Relaxed structures: I4/mcm Zr2Ni(211) on I4/mcm KN3(100)

3 cells of Zr2Ni(211) on 3 of KN3(100), with [11-3] along [011]; the film is strained by +1.7% and −4.5% in the plane and +2.4% along its normal. The learned potential PET-MAD placed the film on the substrate, for up to three pairs of terminations. DFT then relaxed up to 6 Å on each side of the interface, with the rest of the substrate held and the rest of the film rigid, and the same atoms of each slab alone.

The interface (36 K, 108 N, 30 Ni and 60 Zr atoms), relaxed in r2SCAN+rVV10:
234
Lattice="6.0584 6.9073 0 -12.1168 6.9073 0 0 0 43.2" pbc="T T F"
N -0.991 3.446 6.64
N -11.129 6.896 6.638
N -5.071 6.896 6.638
N 0.988 6.896 6.638
N -7.05 10.354 6.64
N -0.991 10.354 6.64
N -0.065 3.447 7.348
N -6.123 10.355 7.348
N -0.065 10.355 7.348
K -3.025 5.177 7.433
K 3.034 5.177 7.433
N -12.051 6.902 7.351
N -5.993 6.902 7.351
N 0.066 6.902 7.351
K -9.091 8.628 7.431
K -3.033 8.628 7.431
K 3.026 8.628 7.431
K -3.025 12.084 7.433
N -5.187 3.45 8.073
N 0.872 3.45 8.073
N -6.926 6.909 8.08
N -0.868 6.909 8.08
N 5.19 6.909 8.08
N -5.187 10.357 8.073
N -2.199 3.45 9.585
N -9.918 6.902 9.585
N -3.859 6.902 9.585
N 2.199 6.902 9.585
N -8.258 10.357 9.585
N -2.199 10.357 9.585
K 0 1.726 10.341
K -6.06 5.18 10.339
K -0.002 5.18 10.339
K -6.058 8.633 10.341
K 0 8.633 10.341
K -6.06 12.087 10.339
N -3.04 3.453 10.406
N 3.019 3.453 10.406
N -9.076 6.906 10.404
N -3.017 6.906 10.404
N 3.041 6.906 10.404
N -3.04 10.36 10.406
N -3.882 3.456 11.224
N 2.177 3.456 11.224
N -8.233 6.91 11.221
N -2.174 6.91 11.221
N 3.884 6.91 11.221
N -3.882 10.364 11.224
N -0.836 3.454 12.582
N -11.281 6.907 12.582
N -5.223 6.907 12.582
N 0.836 6.907 12.582
N -6.894 10.361 12.582
N -0.836 10.361 12.582
N 0 0 13.418
K -3.029 1.727 13.418
N -6.058 3.454 13.418
N 0 3.454 13.418
K -9.088 5.18 13.418
K -3.029 5.18 13.418
K 3.029 5.181 13.418
N -6.058 6.907 13.418
N 0 6.907 13.418
K -9.088 8.634 13.418
K -3.029 8.634 13.418
N -6.058 10.361 13.418
N -5.223 3.454 14.254
N 0.836 3.454 14.254
N -6.894 6.907 14.254
N -0.836 6.907 14.254
N 5.223 6.907 14.254
N -5.223 10.361 14.254
N -2.193 3.454 15.612
N -9.923 6.907 15.612
N -3.865 6.907 15.612
N 2.193 6.907 15.612
N -8.252 10.361 15.612
N -2.194 10.361 15.612
K 0 1.727 16.447
N -3.029 3.454 16.447
N 3.029 3.454 16.447
K -6.058 5.181 16.447
K 0 5.18 16.447
N -9.088 6.907 16.447
N -3.029 6.907 16.447
N 3.029 6.907 16.447
K -6.058 8.634 16.447
K 0 8.634 16.447
N -3.029 10.361 16.447
K -6.058 12.088 16.447
N -3.865 3.454 17.283
N 2.193 3.454 17.283
N -8.252 6.907 17.283
N -2.193 6.907 17.283
N 3.865 6.907 17.283
N -3.865 10.361 17.283
N -5.204 6.941 18.635
N -6.946 10.326 18.589
N -0.953 10.364 18.625
N -0.854 3.499 18.709
N -11.347 6.934 18.698
N 0.96 6.902 18.689
K 3.133 5.168 19.374
N 0.05 6.908 19.441
N -6.13 10.417 19.434
N -0.09 0.095 19.496
N -6.185 3.536 19.463
N 0.014 3.625 19.495
K -9.137 5.218 19.532
K -3.046 5.279 19.489
N -6.042 6.88 19.46
K -9.141 8.666 19.523
K -3.11 8.685 19.513
K -3.184 1.887 19.796
N -0.852 6.912 20.189
N -5.365 3.612 20.301
N 0.883 3.742 20.28
N -6.88 6.823 20.282
N 5.107 7.07 20.297
N -5.315 10.505 20.276
N -2.392 3.857 21.701
N -9.64 6.986 21.715
N -8.408 10.375 21.813
N -3.68 7.159 21.944
N -2.752 10.502 21.97
K -0.347 2.185 22.31
K -0.737 8.603 22.303
K -6.126 8.678 22.26
K -5.957 12.443 22.447
K -6.275 5.033 22.546
N -3.064 4.103 22.624
K 1.431 5.716 22.607
N -8.875 7.003 22.613
N -9.222 10.05 22.619
N -3.535 10.514 22.861
N -3.232 7.134 23.033
N 1.802 8.414 22.974
N 2.108 2.9 23.458
N -3.726 4.293 23.584
N -8.142 6.998 23.553
N 2.899 8.151 23.595
N -4.288 10.451 23.796
N -2.75 7.136 24.128
N -7.212 12.326 24.857
Zr 1.465 9.109 25.024
Zr 4.089 7.532 25.138
Ni -9.432 7.182 25.224
Ni 0.518 4.908 25.353
Ni -1.12 9.631 25.421
Zr -5.969 10.384 25.38
Zr -4 5.477 25.476
Zr 1.16 2.373 25.56
Zr -6.855 7.149 25.632
Zr -0.961 7.003 25.731
Zr -2.925 11.514 25.681
Zr 3.205 4.689 25.843
Zr -3.836 8.42 26.012
Zr -1.747 3.689 26.201
Zr -5.718 13.087 26.226
Ni -6.291 4.677 26.251
Ni 1.724 6.834 26.382
Ni -8.331 9.181 26.408
Ni -3.062 1.784 27.475
Ni -5.114 6.492 27.631
Ni -7.101 11.104 27.746
Zr -9.558 7.163 27.843
Zr 0.464 4.83 27.881
Zr -1.643 9.4 27.88
Zr -0.426 1.657 28.209
Zr -4.586 3.801 28.172
Zr -2.499 6.225 28.207
Zr -4.44 10.88 28.19
Zr -6.534 8.598 28.336
Zr 3.51 6.294 28.446
Zr -7.404 5.386 28.663
Zr 0.559 7.67 28.702
Zr 2.625 3.092 28.76
Ni -1.928 3.716 28.931
Ni -3.922 8.366 28.93
Ni -5.904 13.009 28.986
Ni -0.693 5.694 30.227
Ni -10.759 8.014 30.233
Ni -2.683 10.318 30.228
Zr -5.203 6.388 30.444
Zr 2.875 8.69 30.444
Zr -7.223 10.993 30.444
Zr 1.963 5.529 30.846
Zr -8.134 7.832 30.846
Zr -0.056 10.134 30.846
Zr -0.091 3.201 30.912
Zr -2.111 7.806 30.912
Zr -4.13 12.411 30.912
Zr -3.025 4.644 31.316
Zr 5.053 6.946 31.316
Zr -5.044 9.249 31.316
Ni 2.562 3.036 31.531
Ni -7.536 5.339 31.531
Ni 0.542 7.641 31.531
Ni -4.301 2.649 32.8
Ni 3.777 4.951 32.8
Ni -6.321 7.254 32.8
Zr -0.729 5.643 33.061
Zr -10.826 7.945 33.061
Zr -2.748 10.247 33.061
Zr -1.665 2.444 33.423
Zr -3.684 7.049 33.423
Zr -5.704 11.654 33.423
Zr -5.75 4.753 33.558
Zr 2.328 7.055 33.558
Zr -7.77 9.358 33.558
Zr 1.429 3.88 33.956
Zr -8.668 6.182 33.956
Zr -0.591 8.485 33.956
Ni -3.075 4.557 34.13
Ni 5.003 6.859 34.13
Ni -5.095 9.162 34.13
Ni 0.14 1.799 35.481
Ni -1.88 6.404 35.481
Ni -3.899 11.009 35.481
Zr -4.316 2.582 35.598
Zr 3.761 4.885 35.598
Zr -6.336 7.187 35.598
Zr -1.288 3.951 36.021
Zr 0.821 6.329 36.008
Zr -9.276 8.632 36.008
Zr -3.308 8.555 36.021
Zr -1.198 10.934 36.008
Zr -5.327 13.16 36.021
Zr -4.162 5.473 36.365
Zr 3.916 7.776 36.365
Zr -6.182 10.078 36.365
Ni 1.321 3.797 36.53
Ni -8.777 6.099 36.53
Ni -0.699 8.402 36.53

The strained slab of I4/mcm Zr2Ni(211) alone (30 Ni and 60 Zr atoms), relaxed in r2SCAN+rVV10:
90
Lattice="6.0584 6.9073 0 -12.1168 6.9073 0 0 0 25.6" pbc="T T F"
Ni 0.55 4.964 7.133
Ni -9.546 7.267 7.133
Ni -1.468 9.57 7.133
Zr -4.002 5.585 7.345
Zr 4.073 7.885 7.346
Zr -6.025 10.187 7.346
Zr 3.138 4.761 7.649
Zr -6.958 7.062 7.648
Zr 1.12 9.367 7.648
Zr 1.012 2.425 7.666
Zr -1.007 7.03 7.666
Zr -3.027 11.634 7.666
Zr -1.931 3.857 8.131
Zr -3.95 8.461 8.132
Zr -5.97 13.066 8.132
Ni -6.359 4.647 8.201
Ni 1.718 6.951 8.2
Ni -8.379 9.252 8.2
Ni -3.155 1.907 9.552
Ni -5.174 6.511 9.552
Ni -7.194 11.116 9.552
Zr 0.429 4.917 9.702
Zr -9.669 7.219 9.702
Zr -1.591 9.522 9.703
Zr -0.483 1.721 10.143
Zr -2.502 6.326 10.143
Zr -4.522 10.931 10.143
Zr -4.589 4.018 10.253
Zr 3.488 6.32 10.253
Zr -6.609 8.622 10.253
Zr 2.571 3.159 10.602
Zr -7.526 5.462 10.602
Zr 0.552 7.765 10.602
Ni -1.925 3.821 10.9
Ni -3.945 8.426 10.901
Ni -5.964 13.03 10.9
Ni -0.688 5.758 12.141
Ni -10.786 8.06 12.141
Ni -2.708 10.363 12.141
Zr -5.232 6.432 12.362
Zr 2.846 8.734 12.362
Zr -7.252 11.037 12.362
Zr -0.121 3.245 12.83
Zr 1.934 5.574 12.764
Zr -2.14 7.85 12.83
Zr -8.163 7.876 12.764
Zr -0.085 10.179 12.764
Zr -4.16 12.455 12.83
Zr -3.054 4.688 13.235
Zr 5.024 6.99 13.235
Zr -5.074 9.293 13.235
Ni 2.532 3.08 13.449
Ni -7.565 5.383 13.449
Ni 0.513 7.685 13.449
Ni -4.331 2.693 14.719
Ni 3.747 4.995 14.719
Ni -6.35 7.298 14.719
Zr -0.758 5.687 14.979
Zr -10.855 7.989 14.979
Zr -2.777 10.292 14.979
Zr -1.694 2.489 15.341
Zr -3.714 7.093 15.341
Zr -5.733 11.698 15.341
Zr -5.78 4.797 15.477
Zr 2.298 7.1 15.477
Zr -7.799 9.402 15.477
Zr 1.4 3.924 15.875
Zr -8.698 6.226 15.875
Zr -0.62 8.529 15.875
Ni -3.105 4.601 16.048
Ni 4.973 6.903 16.048
Ni -5.124 9.206 16.048
Ni 0.11 1.843 17.4
Ni -1.909 6.448 17.4
Ni -3.929 11.053 17.4
Zr -4.346 2.626 17.517
Zr 3.732 4.929 17.517
Zr -6.365 7.231 17.517
Zr -1.317 3.995 17.939
Zr 0.792 6.373 17.926
Zr -3.337 8.6 17.939
Zr -9.306 8.676 17.926
Zr -1.228 10.978 17.926
Zr -5.356 13.204 17.939
Zr -4.192 5.517 18.283
Zr 3.886 7.82 18.283
Zr -6.211 10.122 18.283
Ni 1.291 3.841 18.448
Ni -8.806 6.143 18.448
Ni -0.728 8.446 18.448

The interface (36 K, 108 N, 30 Ni and 60 Zr atoms), relaxed in r2SCAN+rVV10:
234
Lattice="6.0584 6.9073 0 -12.1168 6.9073 0 0 0 44.8" pbc="T T F"
N -11.129 6.896 6.949
N -5.071 6.896 6.949
N 0.988 6.896 6.949
N -0.991 3.446 6.951
N -7.05 10.354 6.951
N -0.991 10.354 6.951
N -0.065 3.447 7.659
K -3.025 5.177 7.744
K 3.034 5.177 7.744
N -12.051 6.902 7.662
N -5.993 6.902 7.662
N 0.066 6.902 7.662
K -9.091 8.628 7.742
K -3.033 8.628 7.742
K 3.026 8.628 7.742
N -6.123 10.355 7.659
N -0.065 10.355 7.659
K -3.025 12.084 7.744
N -5.187 3.45 8.384
N 0.872 3.45 8.384
N -6.926 6.909 8.391
N -0.868 6.909 8.391
N 5.19 6.909 8.391
N -5.187 10.357 8.384
N -2.199 3.45 9.896
N -9.918 6.902 9.896
N -3.859 6.902 9.896
N 2.199 6.902 9.896
N -8.258 10.357 9.896
N -2.199 10.357 9.896
K 0 1.726 10.652
N -3.04 3.453 10.717
N 3.019 3.453 10.717
K -6.06 5.18 10.65
K -0.002 5.18 10.65
N -9.076 6.906 10.715
N -3.017 6.906 10.715
N 3.041 6.906 10.715
K -6.058 8.633 10.652
K 0 8.633 10.652
N -3.04 10.36 10.717
K -6.06 12.087 10.65
N -3.882 3.456 11.534
N 2.177 3.456 11.534
N -8.233 6.91 11.532
N -2.174 6.91 11.532
N 3.884 6.91 11.532
N -3.882 10.364 11.534
N -0.836 3.454 12.893
N -11.281 6.907 12.893
N -5.223 6.907 12.893
N 0.836 6.907 12.893
N -6.894 10.361 12.893
N -0.836 10.361 12.893
N 0 0 13.729
K -3.029 1.727 13.729
N -6.058 3.454 13.729
N 0 3.454 13.729
K -9.088 5.18 13.729
K -3.029 5.18 13.729
K 3.029 5.181 13.729
N -6.058 6.907 13.729
N 0 6.907 13.729
K -9.088 8.634 13.729
K -3.029 8.634 13.729
N -6.058 10.361 13.729
N -5.223 3.454 14.565
N 0.836 3.454 14.565
N -6.894 6.907 14.565
N -0.836 6.907 14.565
N 5.223 6.907 14.565
N -5.223 10.361 14.565
N -2.193 3.454 15.923
N -9.923 6.907 15.923
N -3.865 6.907 15.923
N 2.193 6.907 15.923
N -8.252 10.361 15.923
N -2.194 10.361 15.923
K 0 1.727 16.758
N -3.029 3.454 16.758
N 3.029 3.454 16.758
K -6.058 5.181 16.758
K 0 5.18 16.758
N -9.088 6.907 16.758
N -3.029 6.907 16.758
N 3.029 6.907 16.758
K -6.058 8.634 16.758
K 0 8.634 16.758
N -3.029 10.361 16.758
K -6.058 12.088 16.758
N -3.865 3.454 17.594
N 2.193 3.454 17.594
N -8.252 6.907 17.594
N -2.193 6.907 17.594
N 3.865 6.907 17.594
N -3.865 10.361 17.594
N -6.916 10.367 18.95
N -0.896 10.374 18.925
N -0.878 3.457 18.954
N -11.223 6.926 18.977
N -5.133 6.917 19.009
N 0.811 6.889 18.955
N -0.052 10.335 19.744
N -0.035 3.494 19.774
K 2.985 5.182 19.826
N -12.098 6.903 19.762
N -5.984 6.897 19.825
N -0.04 6.873 19.765
K 2.985 8.58 19.785
K -2.986 8.665 19.76
N -6.061 10.368 19.756
K -9.063 5.203 19.879
K -9.022 8.649 19.899
K -3.037 5.128 19.974
N -5.269 3.387 20.563
N 0.807 3.534 20.595
N -6.827 6.88 20.645
N -0.895 6.859 20.573
N 5.205 6.882 20.553
N -5.2 10.37 20.558
N -2.369 3.179 22.039
N 2.115 6.842 22.095
N -8.329 10.45 22.06
N -2.457 10.371 22.21
N -9.621 6.891 22.266
K 0.161 1.722 22.56
K -5.32 8.471 22.648
K -5.995 5.043 22.738
K -0.326 8.597 22.7
K -6.006 12.142 22.657
N -3.258 3.139 22.81
K -0.359 5.15 22.933
N 2.968 6.823 22.898
N 3.076 3.637 22.989
N -8.786 6.753 23.085
N -3.096 10.486 23.211
N -3.708 6.41 23.299
N -4.079 3.146 23.657
N 3.81 6.796 23.735
N 2.384 3.713 23.952
N -7.997 6.586 23.955
N -3.138 7.484 24.045
N -3.786 10.535 24.198
N -1.901 7.238 24.609
Zr -3.639 5.68 25.256
Zr -1.431 1.115 25.656
Zr 3.618 5.158 25.711
Zr -6.816 7.369 25.82
Zr -5.535 10.49 25.758
Zr -4.504 2.676 25.878
Zr 1.618 2.667 25.909
Zr -8.488 4.868 25.9
Zr -0.371 7.095 25.971
Zr -3.228 8.604 26.027
Ni -5.87 4.935 26.437
Zr -5.373 13.349 26.431
Zr -1.325 3.966 26.564
Ni 2.244 7.221 26.632
Ni -7.872 9.597 26.558
Ni -4.582 6.847 27.546
Ni -2.651 2.204 27.823
Ni -6.642 11.402 27.849
Zr 1.011 5.111 27.984
Zr -9.14 7.44 27.983
Zr -1.039 9.728 27.962
Zr 0.127 1.94 28.427
Zr -2.014 6.579 28.407
Zr -3.933 11.134 28.379
Zr -4.14 4.328 28.47
Zr 4.04 6.566 28.515
Zr -6.047 8.796 28.468
Zr -7.028 5.724 28.801
Zr 1.065 8.006 28.906
Zr -8.961 10.313 28.875
Ni -3.406 8.668 29.042
Ni -1.4 4.093 29.144
Ni -5.401 13.267 29.16
Ni -0.179 6.015 30.394
Ni -10.243 8.318 30.4
Ni -2.182 10.609 30.37
Zr -2.643 2.111 30.573
Zr -4.681 6.696 30.573
Zr -6.657 11.284 30.603
Zr -5.622 3.533 31.005
Zr 2.456 5.835 31.005
Zr -7.641 8.137 31.005
Zr 0.401 3.506 31.071
Zr -9.696 5.809 31.071
Zr -1.618 8.111 31.071
Zr -0.513 0.344 31.475
Zr -2.532 4.949 31.475
Zr -4.552 9.554 31.475
Ni -7.043 5.644 31.69
Ni 1.035 7.947 31.69
Ni -9.062 10.249 31.69
Ni -3.799 2.949 32.937
Ni 4.279 5.252 32.937
Ni -5.819 7.554 32.937
Zr -0.248 5.943 33.235
Zr -10.346 8.246 33.235
Zr -2.268 10.548 33.235
Zr -1.155 2.758 33.597
Zr -3.175 7.363 33.597
Zr -5.194 11.968 33.597
Zr -5.253 5.047 33.674
Zr 2.825 7.349 33.674
Zr -7.273 9.652 33.674
Zr 1.875 4.173 34.089
Zr -8.223 6.475 34.089
Zr -0.145 8.778 34.089
Ni -2.576 4.873 34.337
Ni 5.502 7.175 34.337
Ni -4.595 9.478 34.337
Ni 0.63 2.148 35.689
Zr -3.843 2.876 35.663
Zr 4.235 5.179 35.663
Ni -1.39 6.753 35.689
Zr -5.863 7.481 35.663
Ni -3.409 11.358 35.689
Zr -0.764 4.304 36.197
Zr -6.692 4.378 36.215
Zr -10.861 6.606 36.197
Zr 1.386 6.681 36.215
Zr -2.783 8.909 36.197
Zr -8.712 8.983 36.215
Zr -1.7 1.104 36.594
Zr -3.72 5.709 36.594
Zr -5.739 10.314 36.594
Ni 1.823 4.113 36.739
Ni -8.275 6.415 36.739
Ni -0.197 8.717 36.739
Ni -4.853 3.522 37.782
Ni 3.225 5.825 37.782
Ni -6.872 8.127 37.782

The strained slab of I4/mcm Zr2Ni(211) alone (30 Ni and 60 Zr atoms), relaxed in r2SCAN+rVV10:
90
Lattice="6.0584 6.9073 0 -12.1168 6.9073 0 0 0 25.6" pbc="T T F"
Zr -1.45 1.171 6.744
Zr -3.469 5.775 6.745
Zr -5.491 10.379 6.745
Zr -4.496 2.742 7.04
Zr 3.579 5.045 7.041
Zr -6.518 7.346 7.041
Zr 1.801 2.436 7.084
Zr -8.296 4.739 7.085
Zr -0.218 7.04 7.084
Zr -1.346 4.028 7.502
Zr -3.366 8.632 7.505
Zr -5.387 13.238 7.505
Ni -5.761 4.916 7.608
Ni 2.316 7.219 7.607
Ni -7.782 9.522 7.608
Ni -2.58 2.15 8.898
Ni -4.599 6.754 8.898
Ni -6.62 11.359 8.898
Zr 1.027 5.044 9.088
Zr -9.07 7.346 9.089
Zr -0.992 9.649 9.088
Zr 0.139 1.895 9.473
Zr -1.879 6.499 9.473
Zr -3.9 11.104 9.473
Zr -4.012 4.235 9.633
Zr 4.066 6.537 9.633
Zr -6.032 8.839 9.634
Zr -6.943 5.647 9.962
Zr 1.135 7.949 9.962
Zr -8.963 10.252 9.962
Ni -1.337 4.007 10.245
Ni -3.356 8.612 10.245
Ni -5.376 13.217 10.244
Ni -0.12 5.945 11.505
Ni -10.218 8.247 11.505
Ni -2.14 10.549 11.505
Zr -2.608 2.023 11.701
Zr -4.627 6.628 11.701
Zr -6.647 11.233 11.701
Zr -5.587 3.462 12.118
Zr 2.491 5.764 12.118
Zr -7.606 8.067 12.118
Zr 0.436 3.436 12.184
Zr -9.661 5.738 12.184
Zr -1.583 8.041 12.184
Zr -0.478 0.274 12.588
Zr -2.497 4.879 12.588
Zr -4.517 9.484 12.588
Ni -7.008 5.574 12.803
Ni 1.07 7.876 12.803
Ni -9.027 10.178 12.803
Ni -3.764 2.879 14.05
Ni 4.314 5.181 14.05
Ni -5.784 7.484 14.05
Zr -0.213 5.873 14.348
Zr -10.311 8.175 14.348
Zr -2.233 10.477 14.348
Zr -1.12 2.688 14.711
Zr -3.14 7.293 14.711
Zr -5.159 11.898 14.711
Zr -5.218 4.976 14.788
Zr 2.86 7.278 14.788
Zr -7.238 9.581 14.788
Zr 1.91 4.102 15.202
Zr -8.188 6.405 15.202
Zr -0.11 8.707 15.202
Ni -2.541 4.802 15.45
Ni 5.537 7.105 15.45
Ni -4.56 9.407 15.45
Ni 0.665 2.078 16.802
Zr -3.808 2.806 16.776
Zr 4.27 5.108 16.776
Ni -1.355 6.683 16.802
Zr -5.828 7.41 16.776
Ni -3.374 11.288 16.802
Zr -0.729 4.233 17.31
Zr -6.657 4.308 17.328
Zr -10.826 6.536 17.31
Zr 1.421 6.61 17.328
Zr -2.748 8.838 17.31
Zr -8.677 8.912 17.328
Zr -1.665 1.033 17.707
Zr -3.685 5.638 17.707
Zr -5.704 10.243 17.707
Ni 1.858 4.042 17.853
Ni -8.24 6.344 17.853
Ni -0.162 8.647 17.853
Ni -4.818 3.452 18.896
Ni 3.26 5.754 18.896
Ni -6.837 8.057 18.896

The interface (36 K, 108 N, 30 Ni and 60 Zr atoms), relaxed in r2SCAN+rVV10:
234
Lattice="6.0584 6.9073 0 -12.1168 6.9073 0 0 0 44.8" pbc="T T F"
N -0.991 3.446 7.238
N -11.129 6.896 7.236
N -5.071 6.896 7.236
N 0.988 6.896 7.236
N -7.05 10.354 7.238
N -0.991 10.354 7.238
N -0.065 3.447 7.947
N -12.051 6.902 7.949
N -5.993 6.902 7.949
N 0.066 6.902 7.949
N -6.123 10.355 7.947
N -0.065 10.355 7.947
K -3.025 5.177 8.031
K 3.034 5.177 8.031
K -9.091 8.628 8.029
K -3.033 8.628 8.029
K 3.026 8.628 8.029
K -3.025 12.084 8.031
N -5.187 3.45 8.671
N 0.872 3.45 8.671
N -6.926 6.909 8.678
N -0.868 6.909 8.678
N 5.19 6.909 8.678
N -5.187 10.357 8.671
N -2.199 3.45 10.183
N -9.918 6.902 10.183
N -3.859 6.902 10.183
N 2.199 6.902 10.183
N -8.258 10.357 10.183
N -2.199 10.357 10.183
K 0 1.726 10.939
K -6.06 5.18 10.938
K -0.002 5.18 10.938
K -6.058 8.633 10.939
K 0 8.633 10.939
K -6.06 12.087 10.938
N -3.04 3.453 11.004
N 3.019 3.453 11.004
N -9.076 6.906 11.002
N -3.017 6.906 11.002
N 3.041 6.906 11.002
N -3.04 10.36 11.004
N -3.882 3.456 11.822
N 2.177 3.456 11.822
N -8.233 6.91 11.819
N -2.174 6.91 11.819
N 3.884 6.91 11.819
N -3.882 10.364 11.822
N -0.836 3.454 13.181
N -11.281 6.907 13.181
N -5.223 6.907 13.181
N 0.836 6.907 13.181
N -6.894 10.361 13.181
N -0.836 10.361 13.181
N 0 0 14.016
K -3.029 1.727 14.016
N -6.058 3.454 14.016
N 0 3.454 14.016
K -9.088 5.18 14.016
K -3.029 5.18 14.016
K 3.029 5.181 14.016
N -6.058 6.907 14.016
N 0 6.907 14.016
K -9.088 8.634 14.016
K -3.029 8.634 14.016
N -6.058 10.361 14.016
N -5.223 3.454 14.852
N 0.836 3.454 14.852
N -6.894 6.907 14.852
N -0.836 6.907 14.852
N 5.223 6.907 14.852
N -5.223 10.361 14.852
N -2.193 3.454 16.21
N -9.923 6.907 16.21
N -3.865 6.907 16.21
N 2.193 6.907 16.21
N -8.252 10.361 16.21
N -2.194 10.361 16.21
K 0 1.727 17.046
N -3.029 3.454 17.046
N 3.029 3.454 17.046
K -6.058 5.181 17.046
K 0 5.18 17.046
N -9.088 6.907 17.046
N -3.029 6.907 17.046
N 3.029 6.907 17.046
K -6.058 8.634 17.046
K 0 8.634 17.046
N -3.029 10.361 17.046
K -6.058 12.088 17.046
N -3.865 3.454 17.881
N 2.193 3.454 17.881
N -8.252 6.907 17.881
N -2.193 6.907 17.881
N 3.865 6.907 17.881
N -3.865 10.361 17.881
N -11.261 6.899 19.143
N -0.889 3.474 19.215
N -5.215 6.886 19.279
N 0.856 6.942 19.311
N -0.837 10.34 19.31
N -6.856 10.374 19.251
N -6.054 13.76 19.949
N -0.02 3.615 19.997
K -9.027 8.689 20.012
K -3.011 1.739 20.085
N -6.063 3.466 20.139
K -3.049 5.192 20.143
K 3.089 5.197 20.13
N -6.058 6.881 20.104
N 0.025 6.915 20.142
N -6.035 10.357 20.095
K -3.011 12.045 20.084
K -3.068 8.584 20.17
N 0.843 3.749 20.781
N 5.216 6.81 20.764
N -6.899 6.873 20.923
N -5.217 10.339 20.937
N -5.225 3.497 20.966
N -0.805 6.89 20.978
N -10.062 7.022 21.964
N -2.217 3.5 22.334
N -8.24 10.382 22.323
N -3.938 6.818 22.467
N -2.318 9.984 22.53
K 0.001 1.8 22.551
N -9.273 6.623 22.743
N 2.614 6.99 22.735
N 2.916 3.369 23.015
K 0.319 8.613 22.996
K -6.055 12.078 23.1
N -2.865 3.328 23.301
K 0.065 5.281 23.252
N -3.152 6.672 23.325
K -6.437 8.466 23.337
N -3.211 10.065 23.283
K -6.045 4.949 23.515
N -8.498 6.202 23.527
N 3.517 7.154 23.47
N 1.959 3.262 23.68
N -4.102 10.166 24.053
N -2.367 6.537 24.212
N 4.414 7.307 24.222
N -3.5 3.184 24.282
Ni 0.934 3.071 25.281
Ni -9.19 5.638 25.273
Ni -1.448 7.9 25.319
Zr -0.73 1.027 26.288
Ni -0.115 9.549 26.338
Zr -4.466 10.328 26.341
Ni 2.03 5.018 26.377
Zr -2.562 5.718 26.418
Ni -7.952 7.312 26.392
Zr -3.55 2.61 26.522
Zr 0.455 7.047 26.933
Zr -7.473 11.713 26.923
Zr -7.604 4.707 27.023
Zr -5.469 7.067 27.027
Zr -9.547 9.308 26.956
Ni -6.805 9.303 27.346
Zr -0.377 3.922 27.36
Ni -4.88 4.602 27.432
Zr -10.518 6.294 27.373
Ni 3.139 7.046 27.406
Zr -2.45 8.543 27.54
Ni -1.657 1.961 28.666
Ni -5.657 11.178 28.722
Ni -3.658 6.507 28.808
Zr 1.973 4.946 29.011
Zr -8.16 7.252 29.049
Zr -0.057 9.526 29.062
Zr 1.001 1.787 29.439
Zr -3.101 3.994 29.441
Zr -0.991 6.348 29.451
Zr 4.965 6.378 29.482
Zr -5.141 8.665 29.53
Zr -3.067 10.992 29.481
Zr -6.027 5.473 29.901
Zr 2.075 7.786 29.854
Zr -8.016 10.113 29.861
Ni -0.454 3.853 30.128
Ni -10.574 6.189 30.153
Ni -2.476 8.455 30.195
Ni 0.773 5.793 31.403
Ni -9.324 8.096 31.403
Ni -1.246 10.398 31.403
Zr -1.721 1.884 31.62
Zr -3.74 6.489 31.62
Zr -5.76 11.093 31.62
Zr -4.652 3.328 32.023
Zr 3.426 5.63 32.023
Zr -6.671 7.933 32.023
Zr 1.371 3.302 32.088
Zr -8.726 5.604 32.088
Zr -0.648 7.907 32.088
Zr -1.566 4.724 32.51
Zr -11.664 7.026 32.51
Zr -3.586 9.329 32.51
Ni -6.104 5.421 32.701
Ni 1.974 7.724 32.701
Ni -8.123 10.026 32.701
Ni -2.857 2.732 33.961
Ni -4.877 7.337 33.961
Ni -6.896 11.941 33.961
Zr 0.738 5.736 34.255
Zr -9.359 8.039 34.255
Zr -1.281 10.341 34.255
Zr -0.212 2.51 34.593
Zr -2.232 7.115 34.593
Zr -4.251 11.72 34.593
Zr -4.352 4.839 34.754
Zr 3.725 7.141 34.754
Zr -6.372 9.444 34.754
Zr 2.873 4.012 35.152
Zr -7.224 6.314 35.152
Zr 0.854 8.617 35.152
Ni -1.638 4.588 35.293
Ni -11.735 6.89 35.293
Ni -3.658 9.193 35.293
Ni 1.56 1.779 36.605
Ni -0.46 6.384 36.605
Ni -2.479 10.989 36.605
Zr -2.861 2.676 36.717
Zr -4.88 7.281 36.717
Zr -6.9 11.886 36.717
Zr -6.01 4.254 37.138
Zr 2.068 6.557 37.138
Zr -8.029 8.859 37.138
Zr 0.301 3.935 37.172
Zr -9.796 6.237 37.172
Zr -1.719 8.54 37.172
Zr -0.719 0.917 37.5
Zr -2.738 5.522 37.5
Zr -4.758 10.127 37.5
